Relaxed structures from a DFT study of these cases, among others:
- the reaction Zr(NMe2)3* + F* + HNMe2(g) → Zr(NMe2)4* + HF(g) at a top Zr atom (originally bonded to 6 F) on β-ZrF4(100)
- the reaction Zr(NMe2)4* → Zr vacancy + Zr(NMe2)4(g) at a top Zr atom (originally bonded to 6 F) on β-ZrF4(100)
- the reaction Zr* + 4 F* → Zr vacancy + ZrF4(g) at a top Zr atom (originally bonded to 6 F) on β-ZrF4(100)
- the reaction Zr* + 4 F* + 4 HNMe2(g) → Zr vacancy + Zr(NMe2)4(g) + 4 HF(g) at a top Zr atom (originally bonded to 6 F) on β-ZrF4(100)
- the etch reaction ZrF4(s) + 4 HNMe2(g) → Zr(NMe2)4(g) + 4 HF(g) of bulk ZrF4 (C2/c)
- the reaction Zr(NMe2)3* + F* + Ga(NMe2)3(g) → Zr(NMe2)4* + GaF(NMe2)2(g) at a top Zr atom (originally bonded to 6 F) on β-ZrF4(100)
- the reaction Zr* + 4 F* + 4 Ga(NMe2)3(g) → Zr vacancy + Zr(NMe2)4(g) + 4 GaF(NMe2)2(g) at a top Zr atom (originally bonded to 6 F) on β-ZrF4(100)
- a top Zr atom (originally bonded to 6 F) carrying 3 NMe2 (the surface has 3 F fewer) on β-ZrF4(100)

They can include metastable forms and reference structures, such as a clean host or a free molecule. Learned potentials proposed many of the starting structures, and made any amorphous part.

A slab (C8F124H24N4Zr32), relaxed in r2SCAN+rVV10 with the first 54 atoms held:
192
Lattice="12.5928 0 0 3.1541 12.1914 0 0 0 32.5" pbc="T T F"
F 8.293 0.229 6.013
F 3.203 1.425 6
F 3.574 6.325 6.014
F 11.076 7.521 6
F 10.513 4.226 6.604
F 6.764 6.041 6.618
F 5.794 10.322 6.604
F 14.638 12.137 6.618
F 1.495 4.386 6.896
F 9.369 10.482 6.896
F 5.878 0.895 7.079
F 13.751 6.991 7.079
F 4.005 3.724 7.285
F 11.879 9.819 7.285
Zr 4.113 1.719 7.613
Zr 2.83 5.574 7.57
Zr 11.987 7.815 7.613
Zr 10.704 11.67 7.57
F 10.845 2.102 8.087
F 6.126 8.197 8.088
F 8.74 5.354 8.188
F 4.021 11.45 8.188
F 11.486 5.972 8.32
F 6.767 12.068 8.32
F 4.787 5.819 8.4
F 12.66 11.915 8.4
Zr 11.532 0.152 8.48
Zr 10.416 4.125 8.471
Zr 6.812 6.248 8.48
Zr 5.697 10.221 8.471
F 7.436 0.999 9.049
F 2.662 2.151 9
F 2.717 7.094 9.049
F 10.536 8.247 9.001
F 0.376 1.393 9.327
F 5.309 2.244 9.284
F 8.855 3.015 9.265
F 12.305 3.808 9.312
F 6.688 4.335 9.289
F 8.249 7.488 9.327
F 13.182 8.34 9.285
F 4.135 9.111 9.265
F 7.586 9.904 9.312
F 14.561 10.431 9.289
F 2.225 4.56 9.396
F 10.1 10.656 9.396
F 10.72 0.757 10.428
Zr 7.088 2.545 10.386
Zr 1.327 2.974 10.4
F 10.132 5.055 10.414
F 6.001 6.853 10.428
Zr 2.369 8.641 10.386
Zr 9.201 9.069 10.4
F 5.413 11.15 10.414
F 14.073 7.039 11.415
F 9.695 7.27 11.445
F 3.297 10.171 11.441
F 6.255 0.959 11.468
F 1.821 1.204 11.487
F 8.658 1.647 11.475
F 3.096 3.351 11.489
F 5.628 3.504 11.526
F 8.033 4.046 11.473
F 13.413 4.639 11.541
F 3.906 7.742 11.493
F 10.954 9.424 11.494
F 8.642 10.744 11.547
F 12.279 2.461 11.584
F 7.574 8.544 11.557
F 13.493 9.561 11.557
F 5.575 9.577 12.322
Zr 4.649 11.468 12.336
F 12.206 0.108 12.387
Zr 10.59 1.457 12.364
F 10.294 3.477 12.419
Zr 9.382 5.379 12.356
F 7.483 6.177 12.406
Zr 5.885 7.565 12.382
F 5.079 5.678 12.743
F 12.962 11.782 12.731
F 11.404 5.675 12.759
F 6.635 11.778 12.768
F 4.628 1.79 13.069
Zr 4.327 3.816 13.148
Zr 13.419 6.036 13.134
F 12.457 7.889 13.139
F 10.565 11.285 13.072
F 2.677 5.15 13.181
Zr 12.167 9.928 13.192
Zr 8.659 12.066 13.162
F 9.409 6.722 13.948
F 2.178 7.387 13.947
F 1.43 0.63 14.049
F 9.227 1.748 13.963
F 2.694 2.785 14.019
F 6.252 3.576 14.046
F 13.041 4.034 13.988
F 4.617 7.882 13.984
F 7.138 8.041 14.036
F 10.53 8.939 14.039
F 3.949 10.397 13.98
F 11.767 1.835 14.145
F 8.636 4.29 14.068
F 14.052 9.766 14.065
F 8.411 10.226 14.136
F 6.824 1.131 14.151
F 4.541 0.28 15.024
Zr 0.987 2.375 15.024
F 4.18 4.524 15.095
F 12.778 6.276 15.085
F 11.988 10.763 15.135
Zr 7.804 2.676 15.172
Zr 8.876 8.357 15.152
Zr 3.083 8.879 15.194
F 9.665 3.031 16.137
F 1.815 3.974 16.15
F 8.022 6.685 16.105
F 3.473 7.008 16.229
F 10.506 7.421 16.166
F 13.87 8.31 16.239
F 4.922 9.118 16.206
F 8.218 0.932 16.325
F 2.33 1.437 16.306
F 5.964 2.208 16.251
F 9.818 9.838 16.308
F 2.766 10.357 16.352
F 7.518 9.091 16.485
F 12.274 2.548 16.606
F 7.484 4.15 16.565
F 11.509 5.155 16.909
Zr 4.361 1.077 16.96
Zr 3.366 5.114 17.036
Zr 12.356 7.151 17.037
F 5.404 5.464 17.143
Zr 11.224 11.168 17.143
F 6.432 11.423 17.111
F 9.16 12.03 17.167
F 3.926 3.1 17.342
F 14.064 6.043 17.482
F 11.887 9.165 17.519
F 13.159 11.446 17.582
H 12.604 0.38 17.661
Zr 10.821 3.469 17.853
Zr 7.386 5.782 17.95
Zr 6.057 9.562 17.929
F 6.201 7.533 18.234
F 9.206 4.535 18.371
H 7.681 1.908 18.459
C 0.494 0.488 18.634
F 10.165 1.763 18.588
H 4.566 12.078 18.611
F 8.655 7.026 18.662
F 4.197 0.941 18.845
H 0.821 1.533 18.771
F 11.835 6.858 18.831
H 14.578 9.539 18.793
F 3.46 5.211 18.91
F 4.435 9.642 18.906
H 10.097 10.166 18.882
N 11.068 12.083 19.056
C 7.414 1.262 19.294
F 12.031 3.736 19.282
F 7.319 9.944 19.305
H 6.331 1.26 19.406
H 13.668 8.127 19.395
F 6.757 4.859 19.48
C 10.182 11.037 19.582
N 12.21 0.043 19.674
C 14.173 9.059 19.686
H 9.161 11.389 19.721
Zr 13.346 11.92 19.862
H 7.851 1.696 20.194
H 2.428 8.768 20.319
N 13.258 9.942 20.389
H 10.555 10.561 20.491
H 4.238 11.203 20.796
C 3.472 11.979 20.921
H 11.988 8.438 21.164
H 0.809 0.695 21.304
H 11.376 2.046 21.357
C 12.629 9.264 21.503
N 9.717 0.763 21.571
H 15.37 11.636 21.696
C 10.509 1.902 22.004
H 9.915 2.829 21.979
H 12.021 9.954 22.092
H 11.065 11.983 22.062
H 13.382 8.835 22.18
C 8.561 0.591 22.424
H 7.955 1.508 22.48
H 10.869 1.775 23.034
H 8.856 0.336 23.452

A slab (C8F124H24N4Zr32), relaxed in r2SCAN+rVV10 with the first 54 atoms held:
192
Lattice="12.5928 0 0 3.1541 12.1914 0 0 0 32.5" pbc="T T F"
F 8.293 0.229 6.013
F 3.203 1.425 6
F 3.574 6.325 6.014
F 11.076 7.521 6
F 10.513 4.226 6.604
F 6.764 6.041 6.618
F 5.794 10.322 6.604
F 14.638 12.137 6.618
F 1.495 4.386 6.896
F 9.369 10.482 6.896
F 5.878 0.895 7.079
F 13.751 6.991 7.079
F 4.005 3.724 7.285
F 11.879 9.819 7.285
Zr 4.113 1.719 7.613
Zr 2.83 5.574 7.57
Zr 11.987 7.815 7.613
Zr 10.704 11.67 7.57
F 10.845 2.102 8.087
F 6.126 8.197 8.088
F 8.74 5.354 8.188
F 4.021 11.45 8.188
F 11.486 5.972 8.32
F 6.767 12.068 8.32
F 4.787 5.819 8.4
F 12.66 11.915 8.4
Zr 11.532 0.152 8.48
Zr 10.416 4.125 8.471
Zr 6.812 6.248 8.48
Zr 5.697 10.221 8.471
F 7.436 0.999 9.049
F 2.662 2.151 9
F 2.717 7.094 9.049
F 10.536 8.247 9.001
F 0.376 1.393 9.327
F 5.309 2.244 9.284
F 8.855 3.015 9.265
F 12.305 3.808 9.312
F 6.688 4.335 9.289
F 8.249 7.488 9.327
F 13.182 8.34 9.285
F 4.135 9.111 9.265
F 7.586 9.904 9.312
F 14.561 10.431 9.289
F 2.225 4.56 9.396
F 10.1 10.656 9.396
F 10.72 0.757 10.428
Zr 7.088 2.545 10.386
Zr 1.327 2.974 10.4
F 10.132 5.055 10.414
F 6.001 6.853 10.428
Zr 2.369 8.641 10.386
Zr 9.201 9.069 10.4
F 5.413 11.15 10.414
F 14.075 7.047 11.429
F 9.694 7.27 11.449
F 3.295 10.171 11.444
F 6.266 0.959 11.478
F 1.819 1.203 11.482
F 8.662 1.65 11.479
F 3.097 3.336 11.489
F 5.629 3.504 11.526
F 8.033 4.047 11.47
F 13.407 4.645 11.527
F 3.906 7.741 11.489
F 10.951 9.426 11.496
F 13.483 9.559 11.544
F 12.276 2.461 11.586
F 7.574 8.547 11.558
F 8.649 10.745 11.554
F 5.574 9.579 12.318
Zr 4.651 11.473 12.333
F 12.205 0.109 12.39
Zr 10.59 1.454 12.37
F 10.293 3.476 12.431
Zr 9.381 5.379 12.357
F 7.485 6.182 12.403
Zr 5.884 7.567 12.377
F 5.084 5.678 12.731
F 12.961 11.777 12.741
F 11.403 5.678 12.752
F 6.638 11.781 12.77
F 4.635 1.79 13.069
Zr 4.329 3.819 13.144
F 2.678 5.137 13.142
Zr 13.419 6.025 13.135
F 10.565 11.279 13.102
F 12.467 7.883 13.164
Zr 12.169 9.915 13.194
Zr 8.66 12.066 13.171
F 1.438 0.651 14.04
F 9.224 1.74 13.977
F 13.052 4.021 13.958
F 9.402 6.709 13.96
F 2.18 7.333 13.995
F 4.607 7.885 13.97
F 7.128 8.041 14.039
F 10.502 8.922 14.018
F 14.098 9.742 14.011
F 3.964 10.421 13.981
F 2.722 2.79 14.052
F 6.242 3.571 14.06
F 8.618 4.286 14.061
F 8.392 10.225 14.141
F 6.828 1.125 14.179
F 11.767 1.834 14.155
F 4.55 0.285 15.034
Zr 0.99 2.384 15.029
F 4.181 4.595 15.069
F 12.734 6.238 15.084
F 12.032 10.659 15.135
Zr 7.804 2.682 15.183
Zr 8.862 8.358 15.151
Zr 3.091 8.892 15.183
F 9.673 3.06 16.117
F 1.816 3.997 16.127
F 8.005 6.69 16.102
F 4.952 9.201 16.139
F 10.488 7.434 16.187
F 13.87 8.3 16.201
F 2.31 1.439 16.322
F 5.976 2.219 16.271
F 3.522 7.073 16.268
F 9.812 9.86 16.29
F 2.732 10.355 16.347
F 8.217 0.95 16.39
F 7.527 9.098 16.516
F 12.269 2.598 16.604
F 7.489 4.159 16.572
Zr 4.353 1.104 16.965
Zr 3.373 5.148 17.014
F 11.494 5.196 17.023
Zr 12.364 7.171 17.01
F 5.415 5.477 17.145
Zr 11.175 11.172 17.15
F 6.457 11.448 17.14
F 9.181 12.069 17.198
F 3.921 3.13 17.274
F 14.088 6.065 17.433
F 11.924 9.194 17.445
H 12.241 0.451 17.692
F 13.12 11.539 17.667
Zr 10.791 3.456 17.867
Zr 6.021 9.572 17.92
Zr 7.39 5.795 17.957
F 6.218 7.551 18.235
H 4.324 11.967 18.236
F 9.191 4.54 18.385
C 0.338 0.429 18.539
F 10.028 1.76 18.518
H 0.771 1.432 18.691
F 8.678 7.035 18.651
F 4.199 1.056 18.845
F 4.332 9.517 18.784
F 3.455 5.193 18.89
F 12.053 6.984 18.865
H 6.999 0.944 19.222
N 10.878 11.129 19.198
F 11.964 3.635 19.337
H 14.469 9.373 19.342
F 7.187 10.016 19.362
F 6.755 4.901 19.501
H 11.309 9.1 19.68
H 9.587 9.542 19.745
N 15.435 12.117 19.716
C 6.901 0.01 19.783
H 9.002 11.916 19.795
Zr 13.387 11.934 19.84
C 10.607 9.884 19.945
H 8.322 2.344 20.258
H 13.565 8.241 20.375
C 14.191 9.143 20.377
H 4.656 11.326 20.445
H 7.228 0.206 20.809
C 3.793 11.913 20.788
H 2.533 8.906 20.905
H 10.697 10.075 21.016
N 13.5 10.265 20.991
H 1.028 0.674 21.176
C 8.906 2.317 21.177
H 9.541 3.217 21.195
N 9.704 1.113 21.281
H 3.329 11.369 21.612
H 8.202 2.409 22.016
C 13.07 9.961 22.335
H 12.425 9.071 22.356
C 10.505 1.159 22.495
H 11.163 2.039 22.505
H 11.131 0.271 22.59
H 12.51 10.796 22.758
H 13.926 9.75 22.993
H 9.865 1.211 23.387

A slab (C8F124H24N4Zr32), relaxed in r2SCAN+rVV10 with the first 54 atoms held:
192
Lattice="12.5928 0 0 3.1541 12.1914 0 0 0 32.5" pbc="T T F"
F 8.293 0.229 6.013
F 3.203 1.425 6
F 3.574 6.325 6.014
F 11.076 7.521 6
F 10.513 4.226 6.604
F 6.764 6.041 6.618
F 5.794 10.322 6.604
F 14.638 12.137 6.617
F 1.495 4.386 6.896
F 9.369 10.482 6.896
F 5.878 0.895 7.079
F 13.751 6.991 7.079
F 4.005 3.724 7.285
F 11.879 9.819 7.285
Zr 4.113 1.719 7.613
Zr 2.83 5.574 7.57
Zr 11.987 7.815 7.613
Zr 10.704 11.67 7.57
F 10.845 2.102 8.087
F 6.126 8.197 8.088
F 8.74 5.354 8.188
F 4.021 11.45 8.188
F 11.486 5.972 8.32
F 6.767 12.068 8.32
F 4.787 5.819 8.4
F 12.66 11.915 8.4
Zr 11.532 0.152 8.48
Zr 10.416 4.125 8.471
Zr 6.812 6.248 8.48
Zr 5.697 10.221 8.471
F 7.436 0.999 9.049
F 2.662 2.151 9
F 2.717 7.094 9.049
F 10.536 8.247 9.001
F 0.376 1.393 9.327
F 5.309 2.244 9.284
F 8.855 3.015 9.265
F 12.305 3.808 9.312
F 6.688 4.335 9.289
F 8.249 7.488 9.327
F 13.182 8.34 9.285
F 4.135 9.111 9.265
F 7.586 9.904 9.312
F 14.561 10.431 9.289
F 2.225 4.56 9.396
F 10.1 10.656 9.396
F 10.72 0.757 10.428
Zr 7.088 2.545 10.386
Zr 1.327 2.974 10.4
F 10.132 5.055 10.414
F 6.001 6.853 10.428
Zr 2.369 8.641 10.386
Zr 9.201 9.069 10.4
F 5.413 11.15 10.414
F 14.091 7.046 11.415
F 9.704 7.278 11.431
F 6.243 0.964 11.481
F 1.826 1.196 11.489
F 8.652 1.637 11.478
F 3.1 3.339 11.493
F 5.624 3.487 11.538
F 8.029 4.042 11.473
F 13.415 4.645 11.527
F 3.91 7.745 11.495
F 7.568 8.555 11.548
F 10.941 9.428 11.515
F 13.473 9.579 11.529
F 3.295 10.167 11.45
F 8.658 10.76 11.542
F 12.287 2.459 11.588
Zr 9.385 5.381 12.346
F 5.575 9.589 12.335
F 12.207 0.104 12.387
Zr 10.594 1.458 12.371
F 10.291 3.473 12.392
F 7.495 6.186 12.382
Zr 5.877 7.569 12.379
Zr 4.653 11.473 12.35
F 5.09 5.682 12.744
F 11.402 5.658 12.741
F 6.645 11.781 12.825
F 12.959 11.78 12.753
F 4.639 1.782 13.15
Zr 13.417 6.025 13.131
F 12.44 7.871 13.071
F 10.577 11.264 13.124
Zr 4.332 3.819 13.159
F 2.687 5.158 13.16
Zr 12.174 9.906 13.163
Zr 8.681 12.069 13.175
F 9.439 6.772 13.917
F 9.258 1.779 13.97
F 2.694 2.799 14.011
F 13.053 4.032 13.966
F 2.167 7.377 13.966
F 4.613 7.908 13.998
F 7.12 8.017 14.006
F 14.02 9.734 14.037
F 3.922 10.403 13.99
F 1.429 0.634 14.061
F 6.874 1.155 14.132
F 11.778 1.834 14.148
F 6.265 3.588 14.058
F 8.66 4.327 14.062
F 8.439 10.153 14.053
F 10.636 8.959 14.194
Zr 0.989 2.396 15.041
F 12.717 6.266 15.047
F 4.725 0.181 15.114
F 4.202 4.561 15.082
Zr 8.837 8.335 15.147
Zr 7.837 2.724 15.196
Zr 3.059 8.882 15.208
F 12.048 10.834 15.185
F 7.956 6.683 16.027
F 1.872 3.99 16.122
F 9.66 3.058 16.167
F 3.492 7.043 16.241
F 13.83 8.267 16.22
F 8.286 0.906 16.293
F 2.387 1.45 16.292
F 6.038 2.143 16.29
F 10.434 7.456 16.26
F 4.8 9.225 16.308
F 9.652 9.908 16.32
F 15.162 10.382 16.289
F 7.391 9.088 16.376
F 7.431 4.18 16.539
F 12.299 2.722 16.573
Zr 4.387 1.1 17.011
Zr 3.388 5.138 17.036
Zr 12.332 7.118 17.046
Zr 11.103 11.175 16.969
F 11.556 5.198 17.052
F 6.506 11.46 17.11
F 5.41 5.498 17.174
H 10.777 0.482 17.286
F 3.985 3.118 17.294
H 12.541 0.422 17.355
F 14.089 6.043 17.44
F 11.875 9.316 17.374
F 9.285 12.068 17.449
C 11.632 0.433 17.97
Zr 10.781 3.391 18.003
Zr 7.412 5.853 17.957
Zr 6.099 9.607 17.975
F 9.195 4.831 18.209
F 6.065 7.605 18.28
F 8.544 7.307 18.507
H 14.754 11.66 18.485
F 11.913 11.69 18.611
H 1.096 2.076 18.674
F 9.22 2.327 18.736
F 4.12 1.026 18.868
N 11.63 1.566 18.91
F 3.429 5.142 18.913
F 12.152 7.191 18.908
F 4.56 10.176 18.935
H 6.976 1.773 19.197
F 7.492 9.987 19.202
C 12.987 1.739 19.452
F 11.548 4.26 19.501
F 6.787 5.07 19.561
H 0.79 0.792 19.832
C 6.747 1.543 20.241
H 6.05 0.695 20.264
H 12.98 2.473 20.255
H 12.73 9.513 20.533
Zr 9.951 1.095 20.555
H 15.138 10.041 20.553
H 6.217 2.411 20.661
N 7.954 1.244 20.962
N 13.581 11.369 21.096
H 3.082 11.629 21.098
H 11.587 10.706 21.171
C 12.599 10.314 21.275
C 14.923 10.853 21.261
H 9.251 3.734 21.553
N 10.771 2.328 21.949
H 10.803 4.441 22.022
C 10.12 3.602 22.206
H 12.688 9.853 22.269
H 15.078 10.455 22.275
C 7.691 0.991 22.368
H 6.994 0.151 22.502
H 12.37 1.149 22.631
H 12.664 2.896 22.699
C 11.9 2.115 22.825
H 8.614 0.735 22.901
H 7.256 1.87 22.865
H 9.769 3.668 23.245
H 11.594 2.129 23.882

A slab (C8F124H24N4Zr32), relaxed in r2SCAN+rVV10 with the first 54 atoms held:
192
Lattice="12.5928 0 0 3.1541 12.1914 0 0 0 32.5" pbc="T T F"
F 8.293 0.229 6.013
F 3.203 1.425 6
F 3.574 6.325 6.014
F 11.076 7.521 6
F 10.513 4.226 6.604
F 6.764 6.041 6.618
F 5.794 10.322 6.604
F 14.638 12.137 6.618
F 1.495 4.386 6.896
F 9.369 10.482 6.896
F 5.878 0.895 7.079
F 13.751 6.991 7.079
F 4.005 3.724 7.285
F 11.879 9.819 7.285
Zr 4.113 1.719 7.613
Zr 2.83 5.574 7.57
Zr 11.987 7.815 7.613
Zr 10.704 11.67 7.57
F 10.845 2.102 8.087
F 6.126 8.197 8.088
F 8.74 5.354 8.188
F 4.021 11.45 8.188
F 11.486 5.972 8.32
F 6.767 12.068 8.32
F 4.787 5.819 8.4
F 12.66 11.915 8.4
Zr 11.532 0.152 8.48
Zr 10.416 4.125 8.471
Zr 6.812 6.248 8.48
Zr 5.697 10.221 8.471
F 7.436 0.999 9.049
F 2.662 2.151 9
F 2.717 7.094 9.049
F 10.536 8.247 9.001
F 0.376 1.393 9.327
F 5.309 2.244 9.284
F 8.855 3.015 9.265
F 12.305 3.808 9.312
F 6.688 4.335 9.289
F 8.249 7.488 9.327
F 13.182 8.34 9.285
F 4.135 9.111 9.265
F 7.586 9.904 9.312
F 14.561 10.431 9.289
F 2.225 4.56 9.396
F 10.1 10.656 9.396
F 10.72 0.757 10.428
Zr 7.088 2.545 10.386
Zr 1.327 2.974 10.4
F 10.132 5.055 10.414
F 6.001 6.853 10.428
Zr 2.369 8.641 10.386
Zr 9.201 9.069 10.4
F 5.413 11.15 10.414
F 14.083 7.049 11.431
F 9.695 7.278 11.447
F 6.238 0.966 11.466
F 1.824 1.197 11.49
F 8.653 1.634 11.477
F 3.105 3.346 11.471
F 5.623 3.504 11.523
F 8.033 4.034 11.475
F 13.413 4.648 11.526
F 3.907 7.744 11.502
F 7.565 8.554 11.548
F 10.948 9.43 11.508
F 13.48 9.564 11.54
F 3.297 10.165 11.457
F 8.651 10.761 11.532
F 12.289 2.454 11.592
Zr 9.382 5.377 12.347
F 5.574 9.584 12.333
F 12.205 0.101 12.392
Zr 10.591 1.453 12.367
F 10.3 3.472 12.397
F 7.488 6.175 12.373
Zr 5.88 7.568 12.378
Zr 4.651 11.47 12.35
F 11.401 5.682 12.733
F 12.964 11.775 12.749
F 5.081 5.692 12.753
F 6.637 11.785 12.801
F 4.624 1.789 13.116
Zr 4.331 3.819 13.141
Zr 13.414 6.022 13.139
F 12.47 7.878 13.148
F 10.572 11.277 13.114
F 2.683 5.153 13.154
Zr 12.175 9.912 13.192
Zr 8.672 12.068 13.16
F 13.027 4.025 13.94
F 9.404 6.714 13.95
F 9.249 1.756 13.967
F 2.665 2.804 13.957
F 6.264 3.598 14.026
F 2.173 7.34 14.004
F 4.622 7.917 14.017
F 7.13 8.005 14.003
F 14.086 9.73 14.015
F 8.412 10.181 14.049
F 3.965 10.407 14.023
F 1.42 0.637 14.059
F 6.845 1.177 14.095
F 8.663 4.295 14.054
F 10.545 8.917 14.056
F 11.768 1.826 14.157
Zr 0.985 2.407 15.011
F 4.667 0.215 15.077
F 4.202 4.533 15.083
F 12.703 6.204 15.081
Zr 8.858 8.354 15.12
Zr 7.818 2.701 15.165
Zr 3.062 8.874 15.204
F 12.029 10.681 15.151
F 1.875 3.998 16.089
F 7.967 6.756 16.111
F 2.432 1.495 16.226
F 9.645 3.003 16.173
F 10.461 7.431 16.209
F 13.809 8.245 16.218
F 8.16 0.886 16.265
F 5.991 2.208 16.252
F 3.488 7.043 16.251
F 7.415 9.184 16.305
F 9.743 9.889 16.274
F 15.191 10.338 16.332
F 4.806 9.204 16.396
F 7.433 4.212 16.472
F 12.287 2.773 16.555
H 11.969 0.38 17.039
Zr 4.388 1.119 16.974
Zr 3.392 5.138 17.031
Zr 12.32 7.089 17.047
Zr 11.141 11.171 17.101
F 6.435 11.508 17.141
F 11.483 5.156 17.167
F 5.411 5.519 17.175
F 3.966 3.136 17.339
F 9.217 12.064 17.301
F 14.077 6.015 17.437
F 11.854 9.236 17.429
F 13.055 11.694 17.568
H 0.916 0.934 17.76
Zr 6.186 9.612 17.948
C 12.513 0.536 17.969
Zr 10.764 3.271 17.99
Zr 7.435 5.784 17.965
F 9.098 4.559 18.284
F 6.22 7.611 18.276
H 3.214 11.743 18.423
F 9.256 1.993 18.601
F 8.684 7.084 18.624
H 13.88 9.617 18.665
F 4.197 1.051 18.855
N 11.79 1.438 18.891
F 3.427 5.195 18.913
F 12.169 7.119 18.926
F 7.745 9.946 18.998
F 4.839 10.147 19.191
N 11.086 11.383 19.285
H 6.978 1.102 19.359
F 6.706 5.028 19.543
H 2.812 9.255 19.475
F 11.339 4.077 19.606
C 14.358 9.527 19.642
Zr 10.041 0.179 19.701
H 0.963 2.359 19.666
H 9.074 11.916 19.74
C 6.926 0.127 19.847
H 11.729 9.395 19.755
H 9.984 9.663 19.905
C 12.721 1.732 20.006
C 10.971 10.112 20.053
H 13.877 8.706 20.188
H 0.555 0.798 20.387
N 14.261 10.779 20.384
H 9.222 3.124 20.721
H 12.212 2.252 20.813
H 7.126 0.28 20.911
H 11.09 10.319 21.122
N 9.546 1.154 21.422
H 3.515 10.496 21.354
C 9.107 2.526 21.621
C 15.062 10.718 21.596
H 8.05 2.561 21.916
H 15.032 11.667 22.135
H 14.702 9.929 22.271
H 9.689 3.006 22.418
H 12.751 11.531 22.513
C 9.352 0.394 22.649
H 8.306 0.456 22.982
H 9.975 0.787 23.464

A molecule (C8H24N4Zr), relaxed in r2SCAN+rVV10:
37
C8H24N4Zr
Zr -0.002 -0.001 0.002
N 0.623 -1.754 -0.877
C 0.506 -2.244 -2.229
C 1.415 -2.631 -0.04
H 0.026 -3.233 -2.264
H 1.49 -2.348 -2.713
H -0.091 -1.559 -2.833
H 0.962 -3.63 0.051
H 1.507 -2.222 0.974
H 2.435 -2.768 -0.431
N -1.507 -0.421 1.341
C -2.266 0.72 1.81
C -2.028 -1.669 1.843
H -2.234 0.813 2.907
H -3.326 0.663 1.517
H -1.864 1.652 1.394
H -2.007 -1.707 2.942
H -1.437 -2.507 1.466
H -3.073 -1.831 1.535
N 1.56 0.892 1.001
C 2.808 0.969 0.271
C 1.683 1.382 2.353
H 2.691 0.566 -0.743
H 3.61 0.394 0.76
H 3.162 2.006 0.171
H 1.997 2.436 2.376
H 2.428 0.812 2.929
H 0.727 1.304 2.875
N -0.682 1.277 -1.461
C -0.15 2.519 -1.968
C -1.969 0.954 -2.04
H -0.819 3.367 -1.757
H -0.006 2.486 -3.058
H 0.817 2.736 -1.507
H -1.907 0.82 -3.131
H -2.718 1.738 -1.848
H -2.361 0.02 -1.619
